Relaxed structures from a DFT study of a Si dangling bond (backed by three N) near the interface of Si3N4 on the polar faces of Al0.25Ga0.75N

They can include metastable forms and reference structures, such as a clean host or a free molecule. Learned potentials proposed many of the starting structures, and made any amorphous part.

A periodic cell (Al40Ga110H41N292Si100, charge -1), relaxed in HSE06:
583
Lattice="11.0371 11.4701 0 -11.9201 11.4701 0 -0.3003 -0.2072 23.7841" pbc="T T T"
H -4.184 10.319 0.021
H 7.316 10.31 0.017
N 0.04 6.633 0.531
N -1.72 12.671 0.474
N 9.757 12.673 0.474
N -0.388 18.1 0.551
N -2.304 4.412 0.677
N -2.742 15.878 0.679
N 0.751 3.525 0.835
N 2.125 8.9 0.844
N -0.915 9.682 0.827
N -7.171 11.076 0.771
N 4.31 11.072 0.76
N -4.927 13.451 0.809
N 6.552 13.453 0.807
N -8.088 14.184 0.837
N 3.393 14.182 0.828
N 0.314 14.993 0.834
N -5.826 16.498 0.766
N 5.649 16.498 0.765
N 1.686 20.37 0.849
N -1.353 21.15 0.832
N -3.172 7.374 0.92
N -6.232 8.043 0.917
N 5.248 8.041 0.914
N -3.611 18.842 0.925
N 3.101 5.806 0.97
N -4.006 10.422 1.008
N 7.474 10.422 1.007
N -10.282 11.887 0.963
N 1.197 11.885 0.963
N 2.663 17.276 0.972
Ga -3.172 13.972 1.237
Ga 8.306 13.967 1.238
Ga -1.337 7.858 1.33
Al -2.226 10.973 1.316
Al 9.254 10.968 1.315
Ga -1.774 19.326 1.333
Al 0.405 1.68 1.352
Ga -0.526 4.874 1.39
Ga -3.645 5.573 1.44
Al 4.769 6.268 1.45
Ga 1.788 7.052 1.37
Al 0.84 10.189 1.422
Ga -5.381 11.745 1.421
Ga 6.098 11.742 1.411
Ga -8.555 12.364 1.435
Ga 2.929 12.359 1.425
Al -0.034 13.15 1.352
Ga -6.231 14.666 1.393
Ga 5.245 14.662 1.394
Ga -0.965 16.343 1.392
Ga -4.082 17.042 1.439
Ga 1.351 18.521 1.382
Al 0.398 21.658 1.42
Ga 2.579 4.093 1.456
Ga -4.489 8.633 1.544
Ga 6.992 8.633 1.541
Ga -7.576 9.331 1.495
Ga 3.905 9.33 1.489
Ga 2.139 15.562 1.453
Al 4.326 17.739 1.455
N -2.25 10.938 3.236
N 9.23 10.938 3.236
N 0.358 1.758 3.271
N -2.685 2.517 3.251
N -0.514 4.848 3.305
N -1.376 7.841 3.292
N 0.861 10.075 3.33
N -0.083 13.227 3.271
N -3.126 13.986 3.252
N -0.954 16.316 3.308
N -1.816 19.311 3.296
N 0.421 21.545 3.33
N 2.575 4.054 3.405
N -3.652 5.548 3.365
N -6.649 6.33 3.377
N 4.828 6.33 3.373
N 1.732 7.114 3.37
N -7.579 9.322 3.422
N 3.899 9.321 3.417
N -5.393 11.674 3.372
N 6.086 11.675 3.366
N -8.425 12.425 3.383
N 3.055 12.424 3.377
N -6.258 14.793 3.356
N 5.22 14.793 3.356
N 2.135 15.523 3.403
N -4.092 17.017 3.366
N 1.294 18.583 3.378
N -4.529 8.614 3.453
N 6.95 8.614 3.451
Ga -2.275 4.287 3.947
Al 3.043 5.83 3.913
Ga -0.932 9.647 3.929
Ga -10.233 11.917 3.911
Ga 1.247 11.918 3.909
Ga -1.821 12.714 3.939
Ga 9.657 12.713 3.939
Ga -4.921 13.484 3.922
Ga 6.557 13.483 3.92
Ga -2.715 15.757 3.948
Al 2.602 17.298 3.917
Ga -1.373 21.117 3.929
Ga 0.803 3.522 3.962
Ga -0.033 6.608 3.99
Ga -3.147 7.342 3.976
Al -6.262 8.079 4.015
Al 5.218 8.079 4.01
Al 2.141 8.854 3.994
Ga -4.024 10.436 3.969
Ga 7.455 10.436 3.965
Ga -7.133 11.143 4.035
Ga 4.347 11.143 4.03
Ga -8.016 14.225 3.986
Ga 3.463 14.224 3.985
Ga 0.363 14.991 3.962
Al -5.83 16.526 3.971
Al 5.648 16.525 3.974
Ga -0.473 18.077 3.992
Ga -3.588 18.812 3.975
Al 1.699 20.324 3.998
N 2.999 5.843 5.844
N 2.559 17.311 5.847
N -1.381 1.227 5.893
N 0.774 3.544 5.918
N -2.227 4.3 5.899
N -0.032 6.558 5.941
N -3.143 7.36 5.913
N -6.286 8.128 5.895
N 5.193 8.129 5.89
N -9.313 8.852 5.9
N 2.165 8.851 5.896
N -0.943 9.65 5.881
N -4.056 10.454 5.921
N 7.423 10.455 5.918
N -10.226 11.93 5.888
N 1.253 11.93 5.886
N -1.823 12.696 5.893
N -4.932 13.427 5.898
N 6.547 13.428 5.896
N -8.025 14.22 5.929
N 3.454 14.219 5.928
N 0.334 15.013 5.918
N -2.667 15.769 5.899
N -5.812 16.512 5.857
N 5.666 16.512 5.859
N -0.472 18.027 5.943
N -3.584 18.83 5.912
N -1.384 21.121 5.881
N -7.109 11.129 5.986
N 4.369 11.129 5.982
Ga -2.717 2.498 6.509
Ga 2.569 4.051 6.518
Al -0.496 4.801 6.521
Ga -3.605 5.557 6.497
Ga -6.705 6.319 6.515
Ga 4.774 6.319 6.511
Al 1.723 7.093 6.487
Ga -1.366 7.873 6.532
Ga -4.503 8.644 6.505
Ga 6.976 8.644 6.501
Al -7.584 9.364 6.524
Al 3.895 9.364 6.519
Ga -10.647 10.146 6.546
Ga 0.832 10.146 6.543
Ga -2.267 10.916 6.542
Ga 9.211 10.916 6.541
Al -5.372 11.683 6.53
Al 6.107 11.683 6.528
Ga -3.158 13.968 6.51
Ga -6.251 14.728 6.529
Ga 5.227 14.727 6.53
Ga 2.128 15.52 6.52
Al -0.937 16.27 6.521
Ga -4.046 17.027 6.495
Al 1.281 18.562 6.489
Ga -1.806 19.343 6.532
Ga 0.385 1.737 6.554
Ga -8.468 12.434 6.561
Ga 3.012 12.433 6.56
Ga -0.056 13.207 6.553
N -0.488 4.789 8.417
N -3.653 5.552 8.432
N 1.725 7.094 8.377
N -4.534 8.626 8.449
N 6.945 8.626 8.445
N -7.557 9.328 8.414
N 3.921 9.329 8.409
N -5.384 11.686 8.435
N 6.095 11.686 8.432
N -0.929 16.259 8.417
N -4.094 17.022 8.43
N 1.285 18.564 8.38
N 0.416 1.699 8.525
N -2.723 2.501 8.452
N 2.61 4.007 8.479
N -6.653 6.314 8.475
N 4.825 6.314 8.47
N -1.375 7.91 8.473
N -10.634 10.189 8.518
N 0.844 10.189 8.516
N -2.269 10.913 8.494
N 9.21 10.913 8.492
N -8.498 12.47 8.523
N 2.98 12.47 8.522
N -0.026 13.17 8.524
N -3.164 13.971 8.452
N -6.29 14.753 8.488
N 5.188 14.753 8.489
N 2.169 15.477 8.481
N -1.814 19.38 8.473
Ga -2.281 4.309 9.028
Ga -0.039 6.602 9.023
Ga -3.167 7.358 9.016
Al -6.257 8.088 9.029
Al 5.222 8.089 9.024
Ga -2.722 15.78 9.027
Al -5.815 16.502 9.049
Ga -0.481 18.071 9.025
Ga -3.607 18.829 9.013
Ga -1.393 1.234 9.107
Ga 0.842 3.514 9.128
Al -5.374 5.031 9.052
Ga 3.021 5.814 9.088
Ga -9.326 8.855 9.11
Ga 2.153 8.857 9.106
Ga -4.053 10.408 9.086
Ga 7.425 10.408 9.084
Ga -7.169 11.132 9.064
Ga 4.31 11.133 9.062
Ga -1.834 12.705 9.107
Ga -4.941 13.469 9.091
Ga 6.538 13.469 9.091
Al -8.023 14.227 9.1
Al 3.455 14.227 9.103
Ga 0.4 14.985 9.131
Ga 2.578 17.283 9.092
Ga -0.92 9.693 9.19
Al -10.204 11.922 9.165
Al 1.274 11.922 9.163
Ga -1.362 21.162 9.191
N -5.353 4.999 10.945
N -0.021 6.64 10.946
N -3.139 7.379 10.923
N -6.271 8.083 10.916
N 5.208 8.084 10.91
N -2.726 15.783 10.949
N -5.795 16.47 10.942
N -0.461 18.108 10.947
N -3.579 18.85 10.919
N -1.413 1.293 11.049
N -2.285 4.312 10.951
N 2.962 5.841 11.033
N -4.051 10.41 11.049
N 7.427 10.411 11.046
N -7.215 11.045 11.004
N 4.264 11.046 11.001
N -1.855 12.764 11.049
N -8.019 14.234 10.999
N 3.458 14.235 11.002
N 2.52 17.31 11.039
N 0.817 3.495 11.123
N -9.304 8.804 11.077
N 2.175 8.806 11.072
N -10.236 11.919 11.085
N 1.24 11.919 11.082
N -4.885 13.45 11.06
N 6.594 13.452 11.06
N 0.375 14.965 11.126
N -0.925 9.753 11.208
N -1.366 21.223 11.208
Ga -0.512 4.864 11.526
Ga -0.955 16.334 11.531
Al 0.351 1.706 11.642
Al -2.694 2.578 11.577
Ga -3.62 5.618 11.582
Ga -6.699 6.269 11.56
Ga 4.78 6.272 11.557
Ga -1.384 7.898 11.602
Ga -4.499 8.593 11.566
Ga 6.98 8.593 11.561
Al -7.556 9.262 11.603
Al 3.925 9.263 11.599
Ga -5.458 11.638 11.595
Ga 6.021 11.639 11.593
Al -0.09 13.176 11.644
Al -3.136 14.049 11.575
Ga -6.254 14.699 11.63
Ga 5.224 14.697 11.633
Ga -4.061 17.09 11.581
Ga -1.824 19.366 11.603
Al 1.666 7.072 11.674
Ga -8.449 12.435 11.703
Ga 3.028 12.434 11.704
Al 1.222 18.54 11.68
Ga 2.602 4.057 11.779
Ga -2.351 11.027 11.758
Ga 9.127 11.025 11.757
Ga 2.158 15.526 11.787
Ga -10.54 10.115 11.869
Ga 0.94 10.117 11.867
H 0.236 1.501 13.22
H -0.204 12.973 13.222
H -8.227 12.587 13.283
H 3.237 12.582 13.283
N -2.534 2.944 13.381
N 6.972 8.273 13.442
N -5.827 11.502 13.428
N 5.653 11.506 13.424
N -2.98 14.417 13.378
N -0.684 5.199 13.452
N -3.404 5.765 13.496
N -6.475 6.101 13.457
N 5.002 6.107 13.452
N 1.383 7.161 13.543
N -1.497 7.811 13.493
N -4.508 8.271 13.45
N 4.051 8.692 13.544
N -1.129 16.668 13.456
N -3.847 17.239 13.491
N -1.935 19.279 13.49
N -7.429 8.687 13.554
N 0.94 18.627 13.55
N 2.943 4.278 13.653
N -6.353 14.612 13.731
N 5.123 14.611 13.737
N 2.496 15.753 13.665
N -9.912 9.834 13.815
N 1.565 9.836 13.811
N -2.903 11.477 13.808
N 8.577 11.473 13.804
H -0.02 4.533 13.877
Si -2.327 4.564 13.929
H -7.224 9.618 13.947
H 4.257 9.621 13.941
H -5.384 14.869 13.947
Si -2.775 16.037 13.932
H -0.468 16.002 13.884
Si -3.092 7.408 14.009
Si -5.999 7.612 14.044
Si 5.483 7.617 14.043
H 6.092 14.87 13.95
Si -3.531 18.882 14.009
Si -0.221 6.841 14.113
Si -0.668 18.31 14.126
Si -7.379 16.128 14.215
Si 4.096 16.123 14.222
H 0.446 2.642 14.307
Si 2.378 8.351 14.31
H 0.003 14.123 14.315
Si 1.931 19.817 14.317
H -2.163 10.988 14.363
H 9.315 10.981 14.36
Si -4.526 11.201 14.492
Si 6.952 11.193 14.489
Si -6.31 12.83 14.462
Si 5.175 12.828 14.467
Si -3.079 13.205 14.569
Si 8.403 13.195 14.566
N 0.55 3.387 15.004
N 0.104 14.864 15.016
Si 2.17 3.903 15.121
Si -10.584 10.606 15.114
Si 0.899 10.61 15.112
Si 1.721 15.383 15.136
N -4.658 12.866 15.153
N 6.826 12.863 15.152
N -10.393 12.278 15.384
N 1.089 12.281 15.381
N -0.804 10.66 15.531
N -1.249 22.127 15.531
N -2.275 4.317 15.595
N -2.731 15.781 15.594
N 5.683 7.664 15.748
N -3.023 7.859 15.713
N -8.551 14.216 15.705
N 2.922 14.223 15.712
N -3.458 19.335 15.702
N -1.377 1.839 15.765
N -5.798 7.661 15.754
N -4.896 10.186 15.789
N 6.578 10.179 15.778
N -7.261 11.949 15.771
N 4.223 11.955 15.775
N -1.82 13.311 15.763
N -0.397 6.792 15.863
N -7.24 16.315 15.941
N -0.843 18.261 15.873
Si -0.863 3.459 16.025
N -8.677 8.05 16.005
N 2.805 8.057 15.993
Si -1.316 14.935 16.034
N 4.245 16.317 15.951
Si -0.096 0.81 16.141
Si -0.536 12.287 16.136
Si -8.896 12.657 16.148
Si 2.586 12.66 16.147
H -2.438 5.106 16.203
N 1.928 5.253 16.241
H -2.938 16.548 16.221
Si -4.452 8.596 16.291
Si 7.037 8.586 16.299
N 1.484 16.727 16.267
Si -1.679 7.59 16.748
Si -7.115 7.937 16.748
Si 4.371 7.927 16.745
N -10.203 10.022 16.748
N 1.283 10.027 16.748
Si -6.215 10.875 16.782
Si 5.278 10.867 16.784
Si -7.391 14.829 16.843
Si 4.085 14.826 16.848
Si -2.141 19.041 16.767
H -5.509 13.541 16.934
H 5.971 13.542 16.931
Si 3.417 5.401 17.05
Si 0.481 5.754 17.002
Si 0.02 17.222 17.023
Si 2.979 16.873 17.063
Si -0.366 10.209 17.152
Si -0.818 21.668 17.152
Si 2.511 9.162 17.441
N -7.245 9.583 17.378
N 4.24 9.579 17.371
N -0.418 4.219 17.466
Si -8.98 9.163 17.451
N -0.877 15.689 17.474
N -6.243 13.837 17.581
N 5.244 13.847 17.583
H -4.671 6.058 17.7
N -1.184 8.924 17.786
N -9.329 12.834 17.793
N 2.15 12.835 17.791
N -1.631 20.39 17.794
N -0.146 0.32 17.86
N -2.08 6.439 17.943
N 3.992 6.717 17.942
N -0.589 11.796 17.859
N -4.404 8.778 18.005
N 7.116 8.824 17.992
N -5.083 11.601 18.035
N 6.408 11.607 18.038
N -2.568 17.907 17.952
N 3.604 18.182 17.952
N 3.484 4.014 18.056
N 3.049 15.485 18.067
H -9.897 12.102 18.191
H 1.598 12.096 18.196
N 0.598 6.753 18.431
H 8.298 13.619 18.547
N 0.126 18.209 18.459
H -3.219 13.615 18.565
Si -4.183 17.516 18.555
Si -3.549 6.002 18.653
Si -4.115 10.371 18.731
Si 7.367 10.371 18.75
Si -9.245 14.209 18.801
Si 2.231 14.207 18.803
Si -1.416 3.898 18.909
Si -1.934 15.393 18.898
N -1.825 2.218 18.982
Si -6.016 12.769 19.017
Si 5.463 12.757 19.011
N -2.294 13.691 18.977
N -3.124 4.44 19.204
Si -0.91 6.522 19.227
N -9.381 8.846 19.185
N 2.105 8.848 19.177
N -3.613 15.921 19.153
Si -1.42 17.98 19.224
Si -1.113 0.689 19.281
N -2.504 10.683 19.35
Si -1.566 12.175 19.271
N 8.98 10.688 19.371
Si 6.544 8.029 19.5
Si -1.37 9.309 19.487
Si -1.815 20.773 19.495
Si -4.984 8.133 19.568
Si 4.288 6.285 19.65
Si 3.812 17.76 19.674
N 1.301 3.038 19.828
Si 1.609 7.266 19.775
N -6.938 11.416 19.816
N 4.553 11.408 19.811
N 0.858 14.504 19.827
Si 1.129 18.738 19.791
N -0.545 4.988 19.932
N -1.029 16.447 19.939
N -8.108 13.774 19.988
N 3.374 13.765 19.983
N -6.516 16.378 20.048
N 4.972 16.387 20.034
N 2.559 5.861 20.122
N -3.984 6.871 20.102
N -6.59 7.936 20.12
N 4.909 7.917 20.085
N 2.105 17.341 20.119
N -1.585 7.784 20.167
N 6.652 9.709 20.169
N -4.84 9.76 20.171
N -5.523 13.969 20.231
N 5.954 13.968 20.225
N -4.385 18.322 20.215
N -2.006 19.259 20.19
Si -4.379 4.067 20.295
Si -4.821 15.567 20.276
N -0.023 9.895 20.435
Si -9.764 10.068 20.423
Si 1.728 10.061 20.42
N -9.78 11.796 20.362
N 1.703 11.789 20.36
N -0.465 21.375 20.439
Si 1.135 4.67 20.465
Si 0.648 16.132 20.454
Si 4.828 9.707 20.634
Si -7.021 14.838 20.626
Si 4.45 14.844 20.611
Si -6.697 9.75 20.651
Si -8.149 12.21 20.656
Si 3.34 12.196 20.651
Si 1.131 1.608 20.907
H -0.377 10.713 20.944
Si 0.69 13.072 20.902
N -0.485 0.948 21.003
N -0.931 12.411 20.994
H -0.823 22.181 20.961
Si -2.788 7.383 21.318
H 0.151 8.227 21.341
N 0.694 7.366 21.393
N 0.264 18.845 21.428
Si -3.21 18.871 21.352
H -0.299 19.692 21.371
N -8.337 9.895 21.518
N 3.157 9.882 21.504
Si -4.217 10.097 21.767
Si 7.285 10.085 21.756
N -4.134 4.333 22.035
N -3.545 11.751 22.017
N 7.93 11.762 22.005
N -4.57 15.799 22.035
N 0.772 4.833 22.182
N -1.936 6.036 22.212
N -3.28 8.748 22.179
N 8.273 8.795 22.222
N 0.332 16.297 22.178
N -2.356 17.51 22.248
N 5.548 10.138 22.252
N -5.946 10.153 22.256
H -4.355 12.311 22.297
H 7.117 12.313 22.293
N -7.856 12.412 22.337
N 3.631 12.405 22.331
N -7.407 15.11 22.283
N 4.066 15.112 22.27
Si -1.671 1.26 22.368
N 1.668 2.302 22.399
N -1.373 3.041 22.385
H -6.025 6.141 22.399
H 5.453 6.144 22.404
Si -2.107 12.731 22.37
N 1.226 13.762 22.396
N -1.81 14.505 22.388
Si -0.168 6.243 22.485
Si -0.6 17.71 22.504
Si -2.523 4.411 22.686
Si -2.96 15.888 22.683
Si -7.428 10.83 22.803
Si 4.066 10.816 22.786
Si -6.15 16.226 22.787
Si 5.317 16.221 22.791
Si 0.367 3.354 22.893
Si -8.497 13.886 22.898
Si 2.981 13.875 22.889
Si -0.072 14.819 22.891
H 1.893 8.684 23.608
H -1.262 9.459 23.589
H 1.45 20.144 23.612
H -1.731 20.918 23.594
H -3.526 7.33 23.694
H -6.503 7.886 23.682
H 4.981 7.887 23.679
H -3.96 18.799 23.699
